Relaxed structures from a DFT study of the reaction OH* + aniline → NHPh* + H2O (surface group's replacement) on hydroxylated α-Al2O3(0001), with 15.3 bridging OH per nm²

They can include metastable forms and reference structures, such as a clean host or a free molecule. Learned potentials proposed many of the starting structures, and made any amorphous part.

A slab (Al49C6H26NO83), relaxed in r2SCAN+rVV10 with the first 35 atoms held:
165
Lattice="12.5758 0 0 -6.2879 10.891 0 0 0 25" pbc="T T F"
Al 0.001 0 6
Al 8.085 1.556 6
Al 3.594 3.112 6
Al -0.897 4.668 6
Al 7.187 6.224 6
Al 2.696 7.78 6
Al -1.796 9.335 6
O 11.002 0.59 6.137
O 1.299 1.069 6.137
O 3.871 1.453 6.137
O 6.511 2.146 6.137
O 9.383 2.625 6.137
O -0.621 3.009 6.137
O 2.019 3.702 6.137
O 4.892 4.181 6.137
O 7.464 4.565 6.137
O -2.472 5.258 6.137
O 0.401 5.737 6.137
O 2.972 6.121 6.137
O 5.612 6.814 6.137
O -4.091 7.293 6.137
O -1.519 7.677 6.137
O 1.121 8.369 6.137
O 3.994 8.848 6.137
O 6.565 9.233 6.137
O -3.37 9.925 6.137
O -0.498 10.404 6.137
O 2.074 10.788 6.137
Al 5.39 1.038 7.002
Al 0.899 2.594 7.002
Al 8.984 4.149 7.002
Al 4.492 5.705 7.002
Al 0.001 7.261 7.002
Al -4.49 8.817 7.002
Al 3.594 10.373 7.002
Al 2.696 0.519 7.281
Al 10.78 2.075 7.28
Al 6.289 3.631 7.281
Al 1.798 5.187 7.283
Al -2.695 6.742 7.279
Al 5.39 8.299 7.282
Al 0.899 9.854 7.279
O 4.276 0.066 8.278
O 6.789 0.56 8.276
O 9.598 0.932 8.277
O -0.215 1.623 8.279
O 2.297 2.12 8.285
O 5.107 2.492 8.282
O 7.869 3.176 8.278
O 10.383 3.671 8.275
O 0.619 4.045 8.282
O 3.375 4.732 8.29
O 5.886 5.224 8.282
O 8.698 5.601 8.275
O -1.113 6.289 8.277
O 1.402 6.781 8.28
O 4.204 7.152 8.285
O 6.968 7.843 8.28
O -3.093 8.338 8.275
O -0.283 8.711 8.276
O 2.478 9.401 8.276
O 4.993 9.895 8.276
O -4.775 10.268 8.277
Al 0.001 0 9.149
Al 8.087 1.554 9.149
Al -0.896 4.667 9.145
Al -1.794 9.332 9.147
Al 3.596 3.111 9.159
Al 7.185 6.219 9.152
Al 2.695 7.782 9.151
Al 5.392 1.037 9.609
Al 0.899 2.599 9.616
Al 8.978 4.148 9.607
Al 4.484 5.705 9.621
Al -0.001 7.26 9.61
Al -4.496 8.816 9.608
Al 3.592 10.373 9.609
O 8.361 0.119 10.459
O 11.188 0.478 10.465
O 1.114 0.964 10.463
O 3.87 1.673 10.456
O 6.699 2.033 10.462
O 9.199 2.518 10.46
O -0.624 3.233 10.462
O 2.202 3.594 10.504
O 4.694 4.081 10.494
O 7.462 4.787 10.456
O -2.293 5.148 10.457
O 0.21 5.633 10.464
O 2.97 6.327 10.498
O 5.792 6.7 10.476
O 8.297 7.188 10.461
O -1.52 7.9 10.459
O 1.307 8.257 10.459
O 3.806 8.743 10.456
O 6.563 9.457 10.459
O -3.185 9.809 10.46
O -0.683 10.298 10.461
Al 2.698 0.503 11.375
Al 10.779 2.071 11.383
Al 6.3 3.624 11.394
Al 1.775 5.183 11.427
Al -2.696 6.747 11.382
Al 5.392 8.304 11.389
Al 0.9 9.852 11.385
Al 12.559 0.025 11.72
Al 8.066 1.569 11.719
Al 3.584 3.102 11.734
Al -0.944 4.691 11.705
Al 7.171 6.246 11.722
Al 2.671 7.8 11.717
Al -1.814 9.352 11.718
O 6.941 0.439 12.604
H 4.824 0.597 12.643
O 9.609 1.092 12.561
O -0.42 1.548 12.623
O 2.455 1.963 12.6
H 0.328 2.167 12.636
O 5.14 2.618 12.559
O 7.677 3.088 12.625
O 10.517 3.554 12.6
H 8.434 3.697 12.645
O 0.58 4.241 12.587
O 6.08 5.097 12.609
H 4.015 5.297 12.616
O 8.716 5.77 12.559
O -1.327 6.213 12.619
O 1.524 6.69 12.605
H -0.572 6.826 12.634
O 4.213 7.375 12.575
O 6.768 7.767 12.626
O -2.945 8.226 12.602
H 7.522 8.38 12.648
O -0.276 8.877 12.563
O 2.271 9.323 12.622
O 5.151 9.791 12.613
H 3.02 9.942 12.645
O -4.766 10.424 12.559
O -2.215 10.87 12.62
N 3.252 4.651 12.816
H 7.325 0.159 13.438
H 2.855 1.661 13.42
H -1.667 3.281 13.432
H 6.465 4.804 13.438
H -2.56 7.942 13.434
H 5.558 9.503 13.433
H 9.774 1.345 13.469
H 5.296 2.862 13.472
H 0.642 4.594 13.477
H 8.888 6.009 13.468
H 1.832 6.498 13.495
H 4.306 7.715 13.465
H -0.111 9.133 13.47
H -4.588 10.67 13.466
C 3.164 4.603 14.211
H 1.592 3.131 14.382
H 4.78 5.991 14.486
C 2.252 3.792 14.923
C 4.036 5.393 14.996
C 2.206 3.803 16.313
C 3.981 5.392 16.382
H 1.488 3.164 16.814
H 4.674 6.015 16.936
C 3.059 4.604 17.06
H 3.014 4.606 18.142

A slab (Al49C6H26NO83), relaxed in r2SCAN+rVV10 with the first 35 atoms held:
165
Lattice="12.5758 0 0 -6.2879 10.891 0 0 0 25" pbc="T T F"
Al 0.001 0 6
Al 8.085 1.556 6
Al 3.594 3.112 6
Al -0.897 4.668 6
Al 7.187 6.224 6
Al 2.696 7.78 6
Al -1.796 9.335 6
O 11.002 0.59 6.137
O 1.299 1.069 6.137
O 3.871 1.453 6.137
O 6.511 2.146 6.137
O 9.383 2.625 6.137
O -0.621 3.009 6.137
O 2.019 3.702 6.137
O 4.892 4.181 6.137
O 7.464 4.565 6.137
O -2.472 5.258 6.137
O 0.401 5.737 6.137
O 2.972 6.121 6.137
O 5.612 6.814 6.137
O -4.091 7.293 6.137
O -1.519 7.677 6.137
O 1.121 8.369 6.137
O 3.994 8.848 6.137
O 6.565 9.233 6.137
O -3.37 9.925 6.137
O -0.498 10.404 6.137
O 2.074 10.788 6.137
Al 5.39 1.038 7.002
Al 0.899 2.594 7.002
Al 8.984 4.149 7.002
Al 4.492 5.705 7.002
Al 0.001 7.261 7.002
Al -4.49 8.817 7.002
Al 3.594 10.373 7.002
Al 2.696 0.519 7.281
Al 10.78 2.075 7.28
Al 6.289 3.631 7.281
Al 1.798 5.187 7.283
Al -2.695 6.742 7.279
Al 5.39 8.299 7.282
Al 0.899 9.854 7.279
O 4.276 0.066 8.278
O 6.789 0.56 8.276
O 9.598 0.932 8.277
O -0.215 1.623 8.279
O 2.297 2.12 8.285
O 5.107 2.492 8.282
O 7.869 3.176 8.278
O 10.383 3.671 8.275
O 0.619 4.045 8.282
O 3.375 4.732 8.29
O 5.886 5.224 8.282
O 8.697 5.601 8.275
O -1.113 6.289 8.277
O 1.402 6.781 8.28
O 4.204 7.152 8.285
O 6.968 7.843 8.28
O -3.093 8.337 8.275
O -0.283 8.711 8.276
O 2.478 9.401 8.276
O 4.993 9.894 8.276
O -4.775 10.268 8.277
Al 0.001 0 9.149
Al 8.087 1.554 9.149
Al -0.896 4.667 9.145
Al -1.795 9.333 9.147
Al 3.596 3.111 9.159
Al 7.185 6.219 9.152
Al 2.695 7.782 9.151
Al 5.392 1.037 9.609
Al 0.899 2.599 9.616
Al 8.978 4.148 9.607
Al 4.484 5.705 9.621
Al -0.001 7.26 9.61
Al -4.496 8.816 9.608
Al 3.592 10.373 9.609
O 8.361 0.119 10.459
O 11.187 0.478 10.464
O 1.113 0.964 10.463
O 3.869 1.673 10.457
O 6.699 2.033 10.462
O 9.199 2.518 10.46
O -0.625 3.233 10.461
O 2.202 3.594 10.504
O 4.694 4.081 10.495
O 7.462 4.787 10.457
O -2.293 5.149 10.457
O 0.21 5.633 10.464
O 2.969 6.327 10.498
O 5.792 6.7 10.476
O 8.297 7.188 10.461
O -1.52 7.9 10.459
O 1.307 8.257 10.459
O 3.806 8.742 10.456
O 6.563 9.457 10.459
O -3.185 9.808 10.46
O -0.683 10.298 10.461
Al 2.698 0.503 11.375
Al 10.779 2.071 11.383
Al 6.3 3.624 11.394
Al 1.774 5.183 11.427
Al -2.696 6.746 11.382
Al 5.392 8.304 11.389
Al 0.9 9.852 11.385
Al 12.558 0.025 11.72
Al 8.066 1.569 11.719
Al 3.584 3.101 11.735
Al -0.944 4.691 11.705
Al 7.171 6.246 11.722
Al 2.671 7.8 11.717
Al -1.814 9.352 11.718
O 6.941 0.438 12.604
H 4.824 0.596 12.643
O 9.609 1.092 12.561
O -0.421 1.548 12.623
O 2.455 1.962 12.601
H 0.327 2.167 12.635
O 5.14 2.617 12.559
O 7.677 3.088 12.625
O 10.516 3.554 12.599
H 8.434 3.698 12.645
O 0.58 4.24 12.585
O 6.08 5.097 12.61
H 4.015 5.295 12.621
O 8.715 5.77 12.559
O -1.328 6.213 12.619
O 1.524 6.689 12.605
H -0.572 6.825 12.634
O 4.213 7.374 12.575
O 6.767 7.767 12.626
O -2.945 8.226 12.603
H 7.521 8.381 12.648
O -0.276 8.877 12.563
O 2.271 9.322 12.622
O 5.15 9.791 12.612
H 3.021 9.941 12.644
O -4.766 10.424 12.558
O -2.215 10.869 12.62
N 3.251 4.65 12.818
H 7.327 0.158 13.437
H 2.857 1.658 13.42
H -1.67 3.282 13.433
H 6.467 4.804 13.438
H -2.558 7.941 13.433
H 5.556 9.503 13.433
H 9.775 1.343 13.469
H 5.297 2.861 13.472
H 0.643 4.589 13.477
H 8.89 6.013 13.467
H 1.829 6.499 13.496
H 4.308 7.711 13.465
H -0.112 9.135 13.47
H -4.587 10.667 13.466
C 3.154 4.605 14.212
H 1.588 3.126 14.378
H 4.766 5.995 14.495
C 2.239 3.794 14.921
C 4.017 5.401 15.001
C 2.179 3.814 16.31
C 3.948 5.409 16.386
H 1.458 3.174 16.808
H 4.635 6.037 16.943
C 3.021 4.623 17.06
H 2.964 4.633 18.141

A slab (Al49C6H26NO83), relaxed in r2SCAN+rVV10 with the first 35 atoms held:
165
Lattice="12.5758 0 0 -6.2879 10.891 0 0 0 25" pbc="T T F"
Al 0.001 0 6
Al 8.085 1.556 6
Al 3.594 3.112 6
Al -0.897 4.668 6
Al 7.187 6.224 6
Al 2.696 7.78 6
Al -1.796 9.335 6
O 11.002 0.59 6.137
O 1.299 1.069 6.137
O 3.871 1.453 6.137
O 6.511 2.146 6.137
O 9.383 2.625 6.137
O -0.621 3.009 6.137
O 2.019 3.702 6.137
O 4.892 4.181 6.137
O 7.464 4.565 6.137
O -2.472 5.258 6.137
O 0.401 5.737 6.137
O 2.972 6.121 6.137
O 5.612 6.814 6.137
O -4.091 7.293 6.137
O -1.519 7.677 6.137
O 1.121 8.369 6.137
O 3.994 8.848 6.137
O 6.565 9.233 6.137
O -3.37 9.925 6.137
O -0.498 10.404 6.137
O 2.074 10.788 6.137
Al 5.39 1.038 7.002
Al 0.899 2.594 7.002
Al 8.984 4.149 7.002
Al 4.492 5.705 7.002
Al 0.001 7.261 7.002
Al -4.49 8.817 7.002
Al 3.594 10.373 7.002
Al 2.696 0.516 7.276
Al 10.778 2.074 7.278
Al 6.291 3.632 7.279
Al 1.797 5.191 7.282
Al -2.694 6.743 7.28
Al 5.389 8.298 7.286
Al 0.901 9.855 7.283
O 4.277 0.066 8.275
O 6.792 0.563 8.275
O 9.601 0.935 8.276
O -0.216 1.619 8.281
O 2.299 2.108 8.267
O 5.109 2.488 8.272
O 7.872 3.18 8.279
O 10.386 3.67 8.276
O 0.616 4.044 8.278
O 3.37 4.736 8.293
O 5.888 5.226 8.273
O 8.701 5.601 8.277
O -1.111 6.29 8.277
O 1.405 6.789 8.292
O 4.195 7.149 8.302
O 6.969 7.844 8.277
O -3.092 8.339 8.273
O -0.277 8.713 8.282
O 2.473 9.402 8.291
O 4.99 9.892 8.277
O -4.775 10.266 8.275
Al 3.6 3.098 9.135
Al -0.898 4.668 9.144
Al 7.184 6.221 9.148
Al -1.796 9.337 9.147
Al 8.092 1.559 9.152
Al 2.692 7.794 9.2
Al 6.288 10.88 9.152
Al 5.4 1.037 9.608
Al 0.886 2.567 9.593
Al 8.984 4.154 9.611
Al 4.483 5.71 9.619
Al 0.002 7.275 9.611
Al -4.492 8.819 9.608
Al 3.591 10.375 9.619
O 2.207 3.543 10.434
O 8.362 0.137 10.456
O 11.19 0.486 10.467
O 1.117 0.955 10.459
O 3.878 1.668 10.456
O 6.701 2.043 10.461
O 9.207 2.531 10.468
O -0.603 3.242 10.469
O 4.707 4.069 10.453
O 7.464 4.794 10.458
O -2.278 5.149 10.458
O 0.23 5.647 10.458
O 2.93 6.34 10.54
O 5.796 6.702 10.459
O 8.299 7.19 10.458
O -1.523 7.903 10.451
O 1.301 8.24 10.522
O 3.797 8.743 10.47
O 6.563 9.457 10.456
O -3.183 9.814 10.459
O -0.678 10.303 10.454
Al 1.8 5.084 11.281
Al 2.7 0.509 11.385
Al 10.791 2.086 11.396
Al 6.299 3.636 11.38
Al -2.696 6.748 11.375
Al 5.387 8.31 11.378
Al 0.908 9.878 11.387
Al -0.016 0.027 11.724
Al 8.07 1.591 11.727
Al 3.595 3.099 11.707
Al -0.909 4.7 11.718
Al 7.164 6.255 11.719
Al -1.807 9.36 11.714
Al 2.639 7.801 11.854
O 3.19 4.656 12.545
H 3.976 5.231 12.525
O 4.263 7.345 12.539
O -0.257 8.898 12.535
O 6.929 0.472 12.601
O 9.614 1.123 12.566
O -0.407 1.553 12.626
O 2.439 2.006 12.585
O 5.126 2.659 12.561
O 7.666 3.116 12.622
O -2.017 3.572 12.615
H 8.415 3.735 12.647
O 0.653 4.331 12.581
O 6.031 5.121 12.595
O 8.709 5.772 12.557
O -1.32 6.232 12.595
H -0.58 6.861 12.598
O 6.773 7.777 12.617
O -2.943 8.235 12.593
H 7.526 8.391 12.637
O 2.287 9.398 12.609
O 5.14 9.798 12.597
H 3.046 10.004 12.621
O -4.762 10.436 12.56
O -2.216 10.877 12.619
H 4.83 0.594 12.652
H 0.358 2.15 12.672
H 0.802 4.926 13.332
N 1.723 6.764 13.287
H 7.288 0.17 13.44
H 2.772 1.753 13.448
H -1.618 3.298 13.445
H 6.396 4.839 13.437
H 2.484 6.111 13.448
H -2.596 7.973 13.448
H 5.484 9.521 13.448
H 9.778 1.344 13.483
H 5.304 2.87 13.476
H 8.885 6.005 13.468
H 4.461 7.528 13.456
H -0.09 9.081 13.463
H -4.582 10.654 13.474
H -0.622 7.439 14.507
C 1.523 7.31 14.569
C 0.264 7.671 15.083
H 3.588 7.093 15.153
C 2.609 7.448 15.46
C 0.122 8.229 16.349
C 2.465 7.992 16.726
H -0.871 8.492 16.7
C 1.22 8.419 17.177
H 3.334 8.082 17.368
H 1.105 8.853 18.162

A slab (Al49C6H26NO83), relaxed in r2SCAN+rVV10 with the first 35 atoms held:
165
Lattice="12.5758 0 0 -6.2879 10.891 0 0 0 25" pbc="T T F"
Al 0.001 0 6
Al 8.085 1.556 6
Al 3.594 3.112 6
Al -0.897 4.668 6
Al 7.187 6.224 6
Al 2.696 7.78 6
Al -1.796 9.335 6
O 11.002 0.59 6.137
O 1.299 1.069 6.137
O 3.871 1.453 6.137
O 6.511 2.146 6.137
O 9.383 2.625 6.137
O -0.621 3.009 6.137
O 2.019 3.702 6.137
O 4.892 4.181 6.137
O 7.464 4.565 6.137
O -2.472 5.258 6.137
O 0.401 5.737 6.137
O 2.972 6.121 6.137
O 5.612 6.814 6.137
O -4.091 7.293 6.137
O -1.519 7.677 6.137
O 1.121 8.369 6.137
O 3.994 8.848 6.137
O 6.565 9.233 6.137
O -3.37 9.925 6.137
O -0.498 10.404 6.137
O 2.074 10.788 6.137
Al 5.39 1.038 7.002
Al 0.899 2.594 7.002
Al 8.984 4.149 7.002
Al 4.492 5.705 7.002
Al 0.001 7.261 7.002
Al -4.49 8.817 7.002
Al 3.594 10.373 7.002
Al 2.697 0.518 7.274
Al 10.778 2.076 7.277
Al 6.288 3.628 7.273
Al 1.799 5.207 7.288
Al -2.69 6.745 7.274
Al 5.372 8.294 7.288
Al 0.911 9.842 7.294
O 3.384 4.695 8.25
O 4.271 0.07 8.287
O 6.789 0.559 8.287
O 9.604 0.948 8.288
O -0.221 1.629 8.292
O 2.29 2.099 8.276
O 5.11 2.479 8.278
O 7.874 3.178 8.286
O 10.386 3.672 8.289
O 0.612 4.043 8.287
O 5.899 5.212 8.271
O 8.702 5.598 8.281
O -1.13 6.293 8.276
O 1.391 6.79 8.283
O 4.216 7.149 8.292
O 6.967 7.847 8.291
O -3.101 8.342 8.28
O -0.311 8.724 8.253
O 2.487 9.414 8.3
O 5.014 9.919 8.257
O -4.774 10.268 8.285
Al 0 0.002 9.135
Al 8.088 1.552 9.148
Al 3.596 3.087 9.128
Al 7.188 6.212 9.128
Al -1.795 9.338 9.146
Al -0.896 4.686 9.153
Al 2.69 7.79 9.378
Al 5.394 1.023 9.615
Al 0.88 2.588 9.596
Al 8.992 4.15 9.612
Al 4.467 5.69 9.566
Al 0.01 7.297 9.589
Al -4.486 8.823 9.598
Al 3.586 10.374 9.603
O 2.199 3.556 10.443
O 0.212 5.663 10.45
O 2.991 6.268 10.395
O 1.24 8.268 10.441
O 3.876 8.813 10.434
O 8.365 0.134 10.49
O 11.175 0.494 10.506
O 1.104 0.963 10.469
O 3.869 1.673 10.477
O 6.688 2.049 10.461
O 9.2 2.535 10.494
O -0.598 3.253 10.502
O 4.708 4.065 10.452
O 7.465 4.787 10.472
O -2.282 5.15 10.476
O 5.8 6.655 10.455
O 8.293 7.188 10.457
O -1.536 7.912 10.457
O 6.557 9.46 10.478
O -3.197 9.821 10.47
O -0.684 10.295 10.478
Al 1.854 5.196 11.193
Al 5.347 8.235 11.202
Al 2.693 0.517 11.376
Al 10.789 2.111 11.408
Al 6.273 3.636 11.364
Al -2.696 6.759 11.364
Al 0.961 9.755 11.373
Al 12.535 0.026 11.699
Al 8.028 1.59 11.709
Al 3.567 3.152 11.701
Al -0.885 4.748 11.742
Al 7.19 6.239 11.697
Al -1.796 9.365 11.712
O 3.129 4.711 12.55
H 3.857 5.34 12.541
H 7.578 8.352 12.546
O 6.896 0.449 12.577
H 4.821 0.605 12.632
O 9.577 1.141 12.624
O -0.422 1.526 12.648
O 2.411 2.048 12.621
O 5.09 2.704 12.583
O 7.633 3.121 12.627
O -1.971 3.584 12.643
H 8.388 3.733 12.642
O 0.711 4.666 12.584
O 6.03 5.172 12.646
O 8.704 5.771 12.566
O -1.368 6.266 12.617
O 6.779 7.793 12.572
O -2.97 8.258 12.587
O -0.252 8.848 12.609
O -4.798 10.456 12.579
O -2.228 10.889 12.63
H 0.393 2.051 12.662
H -0.675 6.94 12.678
O 4.282 7.321 12.709
O 2.367 9.563 12.742
H 2.733 10.49 12.696
O 5.19 9.73 12.777
H 4.921 6.732 13.136
H 5.924 9.277 13.241
H 1.139 4.186 13.29
H 2.829 1.751 13.434
H 6.479 4.828 13.425
H -2.624 7.977 13.437
Al 3.736 8.797 13.448
H 7.177 0.291 13.482
H 9.664 1.456 13.53
H 5.245 2.992 13.482
H -1.641 3.308 13.501
H 8.909 6.012 13.468
H -0.146 9.218 13.487
H -4.64 10.745 13.478
N 3.8 8.992 15.27
H 1.41 10.06 15.413
C 3.522 10.314 15.647
C 2.197 10.78 15.614
H 4.668 8.682 15.695
C 8.188 1.226 15.837
H 7.157 1.561 15.787
H 11.845 0.009 16.022
C 10.812 0.343 15.99
C 9.199 2.137 16.13
C 10.51 1.677 16.226
H 8.967 3.181 16.299
H -1.267 2.368 16.472
